Relaxed point defects in InYSe2 (R-3m)

Each is one defect in a periodic cell, named by the atoms that it adds and removes. Nearby atoms may have rearranged, and its site needn't be the most stable one. Unless it was free, the lattice is the bulk crystal's, which may come from another functional.

Se in place of one In atom (In11Se25Y12, charge +1), loosely relaxed in r2SCAN:
48
Lattice="-8.2743 2.3886 -7.7187 -2.0686 -8.3601 -7.7187 -10.3429 1.1943 7.7187" pbc="T T T"
Y -10.386 -3.559 -11.569
Se -10.4 -6.002 -10.023
Se -6.225 -5.973 -9.984
Se -12.526 -2.37 -10.002
Se -8.375 -2.484 -9.837
In -8.373 -4.86 -7.884
In -10.448 -1.139 -7.873
In -12.498 -4.8 -7.57
In -16.694 -4.569 -7.644
In -6.229 -1.079 -6.923
Se -6.231 -3.419 -5.682
Se -8.224 0.041 -5.623
Se -4.174 -7.105 -5.506
Se -14.537 -3.557 -5.469
Se -10.361 -3.536 -5.536
Se -12.411 0.014 -5.545
Se -18.618 -3.52 -5.431
Se -8.403 -7.234 -5.311
Y -6.256 -6.049 -3.876
Y -10.387 -5.827 -3.867
Y -12.421 -2.366 -3.905
Y -8.334 -2.34 -3.885
Y -14.368 1.08 -3.865
Y -10.384 1.254 -3.942
Y -14.469 -5.917 -3.848
Y -16.583 -2.358 -3.798
Y -4.154 -2.382 -3.836
Y -6.232 1.261 -3.834
Se -12.468 -4.692 -2.319
Se -8.241 -4.694 -2.347
Se -14.417 -1.258 -2.255
Se -6.271 -1.167 -2.299
Se -10.345 -1.123 -2.341
Se -12.381 2.387 -2.291
Se -2.289 -1.125 -2.221
Se -16.259 1.296 -1.573
In -6.307 -3.525 -0.115
In -12.352 -0.03 -0.146
In -14.327 -3.694 0.02
In -4.143 0.061 -0.003
In -8.323 -0.014 0.09
In -10.395 -3.554 0.287
Se -14.543 1.198 2.162
Se -10.353 1.166 2.348
Se -12.34 -2.317 2.381
Se -8.368 -2.291 2.429
Y -10.345 -1.097 4.199
Se -9.193 0.942 6.172

Y in place of one Se atom (In12Se23Y13, charge +1, atomic moments summing to 1.2 μB), loosely relaxed in r2SCAN:
48
Lattice="-8.2743 2.3886 -7.7187 -2.0686 -8.3601 -7.7187 -10.3429 1.1943 7.7187" pbc="T T T"
Y -10.352 -3.475 -12.212
Se -8.407 -2.551 -10.157
Se -12.262 -2.483 -10.191
Se -6.273 -6.016 -9.961
Y -10.405 -4.357 -9.117
In -16.455 -4.865 -7.757
In -8.289 2.294 -7.772
In -6.231 -1.295 -7.677
In -14.493 -1.208 -7.586
In -10.385 -1.185 -7.498
In -12.51 -5.208 -7.122
In -8.218 -5.179 -7.149
Se -4.235 -7.261 -5.617
Se -18.507 -3.68 -5.619
Se -6.264 -3.664 -5.456
Se -8.305 -0.078 -5.514
Se -14.402 -3.672 -5.383
Se -10.35 -3.687 -5.351
Se -12.372 -0.093 -5.429
Se -8.298 -7.211 -5.333
Y -16.546 -2.452 -3.887
Y -4.157 -2.399 -3.885
Y -10.324 1.221 -3.916
Y -6.234 1.173 -3.923
Y -6.18 -6.041 -3.826
Y -8.262 -2.427 -3.817
Y -14.481 1.109 -3.827
Y -14.516 -6.039 -3.725
Y -10.333 -6.034 -3.659
Y -12.384 -2.43 -3.745
Se -6.243 -1.209 -2.27
Se -12.404 2.328 -2.319
Se -8.219 -4.811 -2.187
Se -14.48 -1.252 -2.216
Se -2.12 -1.314 -2.183
Se -10.259 -1.135 -2.194
Se -16.543 2.27 -2.173
Se -12.431 -4.808 -2.122
In -8.311 1.032 -1.238
In -14.558 -3.584 -0.145
In -4.286 -0.07 -0.087
In -10.199 -3.488 -0.015
In -12.258 0.107 -0.041
Se -12.397 -2.156 2.065
Se -8.249 -2.45 2.274
Se -14.491 1.178 2.263
Se -10.336 1.167 2.455
Y -10.341 -1.274 3.883

Y in place of one Se atom (In12Se23Y13, charge +3), loosely relaxed in r2SCAN:
48
Lattice="-8.2743 2.3886 -7.7187 -2.0686 -8.3601 -7.7187 -10.3429 1.1943 7.7187" pbc="T T T"
Y -10.31 -3.5 -11.647
Se -6.206 -5.957 -9.988
Se -12.339 -2.367 -9.993
Se -8.255 -2.397 -9.986
In -8.477 -4.888 -7.93
In -4.191 -4.847 -7.783
In -6.291 -1.202 -7.78
In -10.216 -1.081 -7.839
In -16.498 -4.718 -7.743
In -12.17 -4.213 -7.597
Se -12.453 -0.025 -5.604
Se -8.185 -7.166 -5.499
Se -4.042 -7.1 -5.523
Se -18.611 -3.573 -5.458
Se -14.431 -3.561 -5.503
Se -10.3 -3.511 -5.501
Se -6.11 -3.531 -5.499
Se -8.172 0.048 -5.532
Y -10.391 1.166 -4.234
Y -14.416 -5.913 -3.86
Y -10.263 -5.931 -3.894
Y -6.124 -5.904 -3.926
Y -16.536 -2.384 -3.892
Y -12.405 -2.37 -3.898
Y -8.176 -2.35 -3.932
Y -14.464 1.192 -3.902
Y -6.117 1.184 -3.942
Y -4.082 -2.357 -3.83
Se -10.272 -1.054 -2.356
Se -12.259 2.372 -2.356
Se -12.342 -4.733 -2.293
Se -8.213 -4.739 -2.341
Se -14.475 -1.189 -2.322
Se -6.149 -1.137 -2.285
Se -1.986 -1.144 -2.275
Se -16.475 2.424 -2.288
Y -10.469 1.123 -0.602
In -12.29 -7.092 -0.104
In -3.964 0.052 -0.133
In -10.264 -3.552 -0.018
In -6.248 -3.571 -0.002
In -7.635 -0.006 0.074
In -13.109 -0.41 0.163
Se -8.233 -2.357 2.224
Se -14.42 1.24 2.248
Se -10.294 1.225 2.196
Se -12.339 -2.364 2.258
Y -10.261 -1.163 3.862

Y in place of one Se atom (In12Se23Y13, charge +5), loosely relaxed in r2SCAN:
48
Lattice="-8.2743 2.3886 -7.7187 -2.0686 -8.3601 -7.7187 -10.3429 1.1943 7.7187" pbc="T T T"
Y -10.345 -3.386 -11.792
Se -6.239 -5.937 -10.061
Se -8.265 -2.433 -10.075
Se -12.376 -2.414 -10.024
In -12.888 -4.571 -8.049
In -7.737 -4.456 -8.047
In -10.307 -1.181 -7.875
In -16.657 -4.776 -7.685
In -14.452 -1.193 -7.712
In -8.365 2.33 -7.656
Y -10.284 -5.929 -6.906
Se -14.421 -3.629 -5.625
Se -6.23 -3.592 -5.573
Se -18.684 -3.627 -5.465
Se -12.491 -0.044 -5.519
Se -4.084 -7.198 -5.411
Se -8.357 -7.126 -5.364
Se -10.35 -3.674 -5.364
Se -8.276 0.065 -5.398
Y -6.041 1.095 -4.051
Y -16.541 -2.389 -4.029
Y -10.532 1.091 -4.05
Y -14.445 -5.969 -3.875
Y -6.19 -5.939 -3.91
Y -12.471 -2.422 -3.867
Y -8.243 -2.389 -3.901
Y -4.143 -2.389 -3.919
Y -14.539 1.156 -3.863
Y -10.324 -5.962 -3.429
Se -14.529 -1.226 -2.3
Se -10.329 -1.19 -2.293
Se -6.206 -1.158 -2.296
Se -2.094 -1.21 -2.306
Se -12.406 2.414 -2.301
Se -12.514 -4.739 -2.175
Se -8.165 -4.715 -2.194
Se -16.569 2.277 -2.182
In -8.307 -0.518 -0.283
In -12.417 -0.001 -0.22
In -4.106 0.022 -0.122
In -10.395 -3.67 -0.022
In -14.414 -3.593 -0.015
In -16.53 0.072 -0.006
Se -8.278 -2.316 2.096
Se -12.399 -2.302 2.154
Se -14.409 1.173 2.162
Se -10.226 1.266 2.321
Y -10.325 -1.162 3.837

Y in place of one Se atom (In12Se23Y13, charge +2, atomic moments summing to 0.5 μB), loosely relaxed in r2SCAN:
48
Lattice="-8.2743 2.3886 -7.7187 -2.0686 -8.3601 -7.7187 -10.3429 1.1943 7.7187" pbc="T T T"
Y -10.298 -3.515 -11.647
Se -12.338 -2.327 -10.066
Se -6.214 -5.946 -9.977
Se -8.257 -2.416 -9.971
In -8.475 -4.89 -7.893
In -16.477 -4.728 -7.75
In -10.226 -1.096 -7.834
In -12.181 -4.152 -7.628
Se -12.421 -0.008 -5.595
Se -8.196 -7.146 -5.483
Se -4.051 -7.102 -5.524
Se -18.618 -3.58 -5.482
Se -14.449 -3.581 -5.5
Se -6.166 -3.56 -5.532
Se -10.285 -3.528 -5.485
Se -8.179 0.04 -5.527
Y -10.37 1.18 -4.19
Y -10.254 -5.92 -3.865
Y -6.124 -5.911 -3.923
Y -16.55 -2.389 -3.91
Y -12.4 -2.373 -3.915
Y -8.184 -2.349 -3.923
Y -4.066 -2.349 -3.944
Y -14.463 1.196 -3.918
Y -6.126 1.202 -3.936
Y -14.424 -5.914 -3.842
Se -14.477 -1.194 -2.421
Se -6.114 -1.156 -2.356
Se -12.349 -4.728 -2.288
Se -8.197 -4.733 -2.311
Se -2.014 -1.163 -2.282
Se -10.273 -1.061 -2.344
Se -16.473 2.42 -2.287
Se -12.267 2.378 -2.348
Y -10.524 1.094 -0.512
In -12.314 -7.104 -0.081
In -3.993 0.062 -0.114
In -14.524 -3.553 -0.039
In -10.265 -3.542 -0.022
In -6.189 -3.54 -0.015
In -16.548 -0.042 -0.034
In -7.607 -0.073 0.053
In -13.19 -0.449 0.154
Se -8.258 -2.365 2.225
Se -12.278 -2.399 2.264
Se -10.279 1.228 2.253
Se -14.423 1.312 2.258
Y -10.263 -1.177 3.882

Y in place of one Se atom (In12Se23Y13, charge +4, atomic moments summing to 0.4 μB), loosely relaxed in r2SCAN:
48
Lattice="-8.2743 2.3886 -7.7187 -2.0686 -8.3601 -7.7187 -10.3429 1.1943 7.7187" pbc="T T T"
Y -10.308 -3.469 -11.691
Se -6.186 -5.962 -10.055
Se -8.255 -2.373 -10.054
Se -12.329 -2.372 -9.988
In -10.224 -1.077 -7.906
In -4.18 -4.905 -7.825
In -16.524 -4.723 -7.788
In -6.335 -1.161 -7.826
In -8.265 -4.767 -7.607
In -12.211 -4.224 -7.42
Se -12.483 -0.041 -5.597
Se -8.186 -7.163 -5.469
Se -4.044 -7.097 -5.516
Se -18.608 -3.575 -5.476
Se -14.388 -3.553 -5.532
Se -6.17 -3.56 -5.515
Se -10.294 -3.509 -5.47
Se -8.171 0.048 -5.517
Y -10.412 1.157 -4.263
Y -6.092 1.168 -3.974
Y -14.416 -5.929 -3.893
Y -10.274 -5.931 -3.858
Y -6.109 -5.914 -3.898
Y -16.539 -2.382 -3.923
Y -12.399 -2.36 -3.866
Y -8.18 -2.332 -3.897
Y -14.45 1.192 -3.867
Y -4.103 -2.366 -3.843
Se -10.28 -1.052 -2.353
Se -12.263 2.373 -2.354
Se -12.368 -4.748 -2.292
Se -8.218 -4.745 -2.328
Se -14.486 -1.198 -2.265
Se -2.001 -1.154 -2.309
Se -6.152 -1.129 -2.266
Se -16.502 2.413 -2.291
Y -10.427 1.151 -0.648
In -3.982 0.048 -0.186
In -12.32 -7.107 -0.078
In -10.285 -3.586 -0.065
In -6.222 -3.59 -0.095
In -13.022 -0.354 0.145
In -7.701 -0.089 0.3
Se -12.383 -2.343 2.196
Se -8.203 -2.318 2.183
Se -14.427 1.199 2.193
Se -10.273 1.237 2.161
Y -10.276 -1.158 3.826

In in place of one Se atom (In13Se23Y12, charge +1, atomic moments summing to 1 μB), relaxed in r2SCAN:
48
Lattice="-8.2743 2.3886 -7.7187 -2.0686 -8.3601 -7.7187 -10.3429 1.1943 7.7187" pbc="T T T"
Y -10.346 -3.489 -11.674
Se -6.216 -6.008 -9.991
Se -8.312 -2.381 -9.987
Se -12.406 -2.334 -10.042
In -10.135 -5.857 -9.394
In -10.363 -1.209 -7.885
In -16.52 -4.736 -7.716
In -12.467 -4.739 -7.74
In -14.481 -1.197 -7.681
In -8.303 2.371 -7.623
In -8.424 -4.865 -7.187
Se -6.331 -3.653 -5.573
Se -18.617 -3.58 -5.485
Se -8.287 -7.159 -5.421
Se -4.112 -7.193 -5.415
Se -14.474 -3.557 -5.42
Se -10.344 -3.595 -5.424
Se -12.431 -0.009 -5.43
Se -8.287 0.041 -5.416
Y -4.138 -2.388 -3.951
Y -6.125 1.147 -3.958
Y -14.455 -5.966 -3.87
Y -10.424 1.15 -3.914
Y -10.358 -5.978 -3.783
Y -6.19 -5.983 -3.836
Y -16.569 -2.399 -3.824
Y -12.435 -2.391 -3.807
Y -8.278 -2.367 -3.838
Y -14.496 1.177 -3.807
Se -6.156 -1.215 -2.326
Se -2.117 -1.22 -2.297
Se -12.426 -4.774 -2.21
Se -8.257 -4.766 -2.242
Se -14.494 -1.202 -2.196
Se -10.33 -1.164 -2.24
Se -16.554 2.377 -2.208
Se -12.385 2.383 -2.238
In -4.161 -0.004 -0.172
In -14.498 -3.633 -0.104
In -16.6 0.009 -0.106
In -10.292 -3.575 0.002
In -8.264 -0.068 -0.017
In -12.346 0.037 0.038
Se -12.383 -2.355 2.185
Se -14.437 1.203 2.181
Se -10.298 1.219 2.249
Se -8.252 -2.395 2.3
Y -10.327 -1.175 3.851

In in place of one Se atom (In13Se23Y12, charge +3), relaxed in r2SCAN:
48
Lattice="-8.2743 2.3886 -7.7187 -2.0686 -8.3601 -7.7187 -10.3429 1.1943 7.7187" pbc="T T T"
Y -10.344 -3.438 -11.77
Se -6.273 -5.956 -10.05
Se -8.294 -2.454 -10.05
Se -12.355 -2.393 -10.03
In -10.332 -5.963 -9.157
In -10.328 -1.196 -7.854
In -16.538 -4.788 -7.802
In -8.301 2.37 -7.67
In -12.358 -4.792 -7.197
In -8.298 -4.789 -7.202
Se -14.368 -3.637 -5.569
Se -6.329 -3.65 -5.533
Se -18.637 -3.592 -5.512
Se -12.462 -0.028 -5.516
Se -4.117 -7.186 -5.449
Se -8.302 -7.142 -5.412
Se -10.338 -3.617 -5.412
Se -8.283 0.03 -5.449
Y -6.082 1.122 -4.052
Y -10.47 1.121 -4.022
Y -16.581 -2.408 -3.931
Y -4.142 -2.391 -3.906
Y -14.497 -5.979 -3.832
Y -6.155 -6.001 -3.806
Y -12.418 -2.373 -3.82
Y -8.274 -2.33 -3.806
Y -14.471 1.183 -3.823
Y -10.336 -5.967 -3.699
Se -14.535 -1.224 -2.295
Se -2.113 -1.219 -2.266
Se -10.339 -1.126 -2.259
Se -6.183 -1.142 -2.312
Se -12.354 2.354 -2.26
Se -12.458 -4.759 -2.22
Se -8.236 -4.756 -2.228
Se -16.554 2.341 -2.22
In -6.166 -3.559 -0.153
In -12.406 0.003 -0.184
In -14.517 -3.613 -0.079
In -10.35 -3.566 -0.083
In -16.587 -0.016 -0.082
In -4.134 0.016 -0.134
In -8.261 0.053 0.516
Se -8.269 -2.262 2.147
Se -12.399 -2.324 2.172
Se -14.421 1.173 2.169
Se -10.299 1.219 2.294
Y -10.358 -1.204 3.888

In in place of one Se atom (In13Se23Y12, charge -1, atomic moments summing to 1.1 μB), loosely relaxed in r2SCAN:
48
Lattice="-8.2743 2.3886 -7.7187 -2.0686 -8.3601 -7.7187 -10.3429 1.1943 7.7187" pbc="T T T"
Y -10.366 -3.543 -11.572
Se -12.459 -2.342 -9.996
Se -6.203 -6.015 -9.924
Se -8.311 -2.366 -9.92
In -10.346 -5.978 -9.582
In -12.473 -4.668 -8.054
In -8.349 -4.835 -7.772
In -20.66 -4.758 -7.7
In -16.422 -4.719 -7.651
In -14.505 -1.199 -7.677
In -10.359 -1.245 -7.68
Se -8.292 -7.175 -5.457
Se -4.136 -7.168 -5.469
Se -10.362 -3.593 -5.463
Se -6.191 -3.575 -5.484
Se -12.434 -0.006 -5.459
Se -8.275 0.008 -5.47
Se -18.623 -3.584 -5.41
Se -14.53 -3.576 -5.357
Y -10.356 -5.977 -3.856
Y -6.228 -5.968 -3.894
Y -8.283 -2.408 -3.9
Y -4.122 -2.379 -3.886
Y -10.364 1.183 -3.865
Y -6.182 1.154 -3.855
Y -14.455 -5.978 -3.812
Y -16.565 -2.399 -3.759
Y -12.433 -2.406 -3.848
Y -14.507 1.187 -3.841
Se -8.273 -4.774 -2.267
Se -6.19 -1.259 -2.284
Se -10.359 -1.222 -2.304
Se -12.444 2.388 -2.295
Se -12.398 -4.776 -2.214
Se -14.47 -1.189 -2.194
Se -2.093 -1.206 -2.211
Se -16.543 2.402 -2.209
In -8.212 -0.123 -0.343
In -14.476 -3.578 -0.023
In -16.545 -0.005 -0.023
In -4.196 0.021 0.045
In -10.224 -3.488 0.072
In -12.284 0.075 0.126
Se -14.451 1.212 2.25
Se -12.382 -2.371 2.254
Se -10.344 1.193 2.309
Se -8.294 -2.435 2.371
Y -10.337 -1.168 3.911

In in place of one Se atom (In13Se23Y12, charge -3), loosely relaxed in r2SCAN:
48
Lattice="-8.2743 2.3886 -7.7187 -2.0686 -8.3601 -7.7187 -10.3429 1.1943 7.7187" pbc="T T T"
Y -10.347 -3.631 -11.52
Se -12.422 -2.322 -10.011
Se -6.175 -6.054 -9.947
Se -8.335 -2.323 -9.942
In -10.374 -5.994 -9.611
In -12.521 -4.756 -8.133
In -8.259 -4.784 -8.054
In -4.269 -4.775 -7.698
In -20.618 -4.737 -7.697
In -6.268 -1.33 -7.691
In -14.51 -1.226 -7.677
In -16.288 -4.719 -7.635
In -10.39 -1.323 -7.626
Se -4.163 -7.151 -5.487
Se -12.461 -0.021 -5.494
Se -8.272 -0.025 -5.493
Se -8.285 -7.175 -5.432
Se -18.577 -3.557 -5.436
Se -10.358 -3.584 -5.44
Se -6.136 -3.542 -5.396
Se -14.56 -3.557 -5.299
Y -6.217 -5.958 -3.883
Y -12.437 -2.409 -3.858
Y -8.268 -2.402 -3.887
Y -4.079 -2.353 -3.887
Y -14.459 -5.981 -3.819
Y -10.342 -5.968 -3.849
Y -14.513 1.186 -3.849
Y -10.33 1.203 -3.829
Y -6.248 1.215 -3.803
Y -16.58 -2.406 -3.716
Se -8.264 -4.768 -2.261
Se -10.395 -1.233 -2.341
Se -6.155 -1.237 -2.293
Se -12.471 2.366 -2.332
Se -12.392 -4.784 -2.218
Se -14.467 -1.188 -2.177
Se -2.066 -1.189 -2.2
Se -16.549 2.412 -2.211
In -8.32 -0.115 -0.421
In -10.16 -3.375 0.086
In -4.29 0.043 0.097
In -12.272 0.082 0.183
Se -12.363 -2.363 2.232
Se -14.438 1.224 2.228
Se -10.327 1.203 2.32
Se -8.29 -2.469 2.424
Y -10.34 -1.171 3.904

In in place of one Se atom (In13Se23Y12, charge +2, atomic moments summing to 0.5 μB), loosely relaxed in r2SCAN:
48
Lattice="-8.2743 2.3886 -7.7187 -2.0686 -8.3601 -7.7187 -10.3429 1.1943 7.7187" pbc="T T T"
Y -10.381 -3.446 -11.726
Se -6.248 -5.972 -10.05
Se -12.404 -2.358 -9.998
Se -8.296 -2.426 -10.049
In -9.724 -5.621 -9.39
In -10.324 -1.219 -7.886
In -16.556 -4.78 -7.763
In -12.359 -4.754 -7.593
In -8.333 2.355 -7.633
In -8.33 -4.809 -7.002
Se -6.333 -3.654 -5.501
Se -18.668 -3.61 -5.486
Se -14.419 -3.599 -5.526
Se -12.445 -0.018 -5.46
Se -4.139 -7.205 -5.403
Se -8.298 -7.146 -5.397
Se -10.34 -3.61 -5.399
Se -8.31 0.022 -5.403
Y -6.105 1.094 -4.01
Y -14.479 -5.978 -3.891
Y -16.576 -2.404 -3.942
Y -4.139 -2.39 -3.883
Y -10.46 1.129 -3.937
Y -6.183 -6.006 -3.774
Y -12.447 -2.393 -3.814
Y -8.294 -2.352 -3.776
Y -14.502 1.168 -3.815
Y -10.38 -5.991 -3.736
Se -14.539 -1.227 -2.256
Se -6.178 -1.203 -2.281
Se -2.104 -1.213 -2.283
Se -12.471 -4.775 -2.215
Se -8.278 -4.779 -2.212
Se -10.359 -1.157 -2.224
Se -16.578 2.339 -2.214
Se -12.39 2.355 -2.223
In -4.151 0.036 -0.168
In -14.536 -3.627 -0.123
In -16.614 -0.023 -0.127
In -10.349 -3.586 -0.048
In -6.201 -3.579 -0.02
In -12.398 0.006 -0.037
In -8.223 0.032 0.124
Se -12.43 -2.329 2.179
Se -8.261 -2.326 2.193
Se -14.438 1.15 2.176
Se -10.299 1.22 2.248
Y -10.349 -1.189 3.829

In in place of one Se atom (In13Se23Y12, charge -2, atomic moments summing to 0.6 μB), loosely relaxed in r2SCAN:
48
Lattice="-8.2743 2.3886 -7.7187 -2.0686 -8.3601 -7.7187 -10.3429 1.1943 7.7187" pbc="T T T"
Y -10.35 -3.585 -11.545
Se -12.439 -2.33 -10.012
Se -6.18 -6.013 -9.921
Se -8.299 -2.349 -9.916
In -10.394 -6.005 -9.624
In -12.536 -4.753 -8.123
In -8.316 -4.816 -8.056
In -20.641 -4.751 -7.711
In -4.152 -4.779 -7.704
In -14.502 -1.209 -7.682
In -6.214 -1.216 -7.698
In -16.361 -4.712 -7.636
In -10.393 -1.3 -7.622
Se -4.136 -7.171 -5.463
Se -6.169 -3.561 -5.478
Se -12.447 -0.013 -5.454
Se -8.278 0.008 -5.465
Se -8.287 -7.178 -5.436
Se -18.588 -3.563 -5.438
Se -10.364 -3.585 -5.444
Se -14.542 -3.571 -5.326
Y -10.348 -5.971 -3.855
Y -6.22 -5.961 -3.899
Y -8.273 -2.406 -3.906
Y -4.107 -2.371 -3.899
Y -14.444 -5.98 -3.804
Y -12.437 -2.418 -3.841
Y -14.52 1.19 -3.834
Y -10.366 1.184 -3.829
Y -6.21 1.19 -3.829
Y -16.556 -2.392 -3.749
Se -8.26 -4.767 -2.269
Se -10.375 -1.247 -2.319
Se -6.173 -1.249 -2.299
Se -12.474 2.388 -2.309
Se -12.387 -4.787 -2.204
Se -14.465 -1.186 -2.174
Se -2.09 -1.204 -2.203
Se -16.549 2.419 -2.2
In -8.32 -0.13 -0.411
In -10.186 -3.44 0.086
In -4.266 0.025 0.104
In -12.255 0.091 0.18
Se -12.357 -2.366 2.255
Se -14.434 1.23 2.251
Se -10.333 1.199 2.316
Se -8.295 -2.446 2.399
Y -10.333 -1.16 3.919

Y in place of one In atom (In22Se46Y24, charge +2), relaxed in r2SCAN:
92
Lattice="-12.4115 2.3886 -7.7187 -10.3429 -10.7487 0 -12.4115 4.7772 7.7187" pbc="T T T"
Se -24.724 -7.214 -5.802
Se -20.783 -7.219 -5.793
Se -12.407 0.124 -5.791
Se -18.593 -3.557 -5.452
Se -22.737 -3.531 -5.522
Se -16.571 -0.015 -5.487
Se -14.484 -3.612 -5.447
Y -26.897 -5.958 -3.955
Y -22.744 -5.957 -3.997
Y -14.47 1.206 -3.985
Y -10.335 1.204 -4.002
Y -16.549 -9.553 -3.86
Y -18.597 -5.959 -3.928
Y -24.821 -2.383 -3.899
Y -20.678 -2.386 -3.858
Y -12.412 -2.392 -3.936
Y -18.594 1.193 -3.855
Y -14.468 -5.976 -3.822
Y -16.526 -2.378 -3.849
Se -18.689 -8.341 -2.369
Se -24.799 -4.833 -2.399
Se -20.705 -4.843 -2.366
Se -14.41 -1.122 -2.358
Se -10.385 -1.127 -2.386
Se -16.455 2.423 -2.377
Se -12.398 2.404 -2.431
Se -28.881 -4.795 -2.287
Se -16.592 -4.792 -2.266
Se -12.411 -4.697 -2.275
Se -26.891 -1.215 -2.28
Se -6.253 -1.191 -2.255
Se -14.525 -8.347 -2.186
Se -22.757 -1.225 -2.248
Se -18.591 -1.195 -2.228
Se -20.647 2.359 -2.207
In -20.724 -7.164 0.003
In -16.639 -7.151 -0.018
In -12.488 -6.991 0.003
In -8.174 -6.999 -0.002
In -30.837 -3.58 0.005
In -26.814 -3.609 -0.001
In -22.762 -3.635 0.048
In -18.653 -3.62 -0.001
In -6.223 -3.572 0.018
In -14.482 -3.517 0.024
In -10.338 -3.52 0.015
In -24.829 -0.06 -0.018
In -20.685 -0.063 -0.026
In -28.945 -0.009 -0.021
In -16.513 0.039 0
In -8.352 0.028 -0.001
In -4.329 -0.001 -0.008
Y 0 0.001 -0.002
In -12.404 0.054 -0.05
In -26.993 3.417 0.002
In -22.679 3.409 -0.005
In -18.527 3.569 0.015
In -14.441 3.583 -0.007
Se -14.519 -5.939 2.205
Se -16.575 -2.386 2.226
Se -12.409 -2.356 2.246
Se -20.641 4.765 2.184
Se -28.913 -2.39 2.252
Se -8.275 -2.367 2.277
Se -22.756 1.116 2.273
Se -18.575 1.211 2.264
Se -6.285 1.214 2.284
Se -22.768 -5.985 2.429
Se -18.711 -6.005 2.374
Se -24.782 -2.454 2.384
Se -20.757 -2.459 2.356
Se -14.461 1.262 2.364
Se -10.367 1.252 2.397
Se -16.478 4.76 2.367
Y -18.639 -1.203 3.848
Y -20.699 2.395 3.82
Y -16.572 -4.774 3.853
Y -22.755 -1.189 3.934
Y -14.488 -1.195 3.856
Y -10.345 -1.198 3.897
Y -16.569 2.377 3.926
Y -24.831 -4.786 4
Y -20.695 -4.788 3.983
Y -12.422 2.376 3.994
Y -8.269 2.376 3.953
Se -20.683 0.031 5.445
Se -18.595 -3.566 5.485
Se -12.429 -0.05 5.52
Se -16.574 -0.025 5.451
Se -22.759 -3.704 5.788
Se -14.384 3.637 5.791
Se -10.442 3.633 5.8
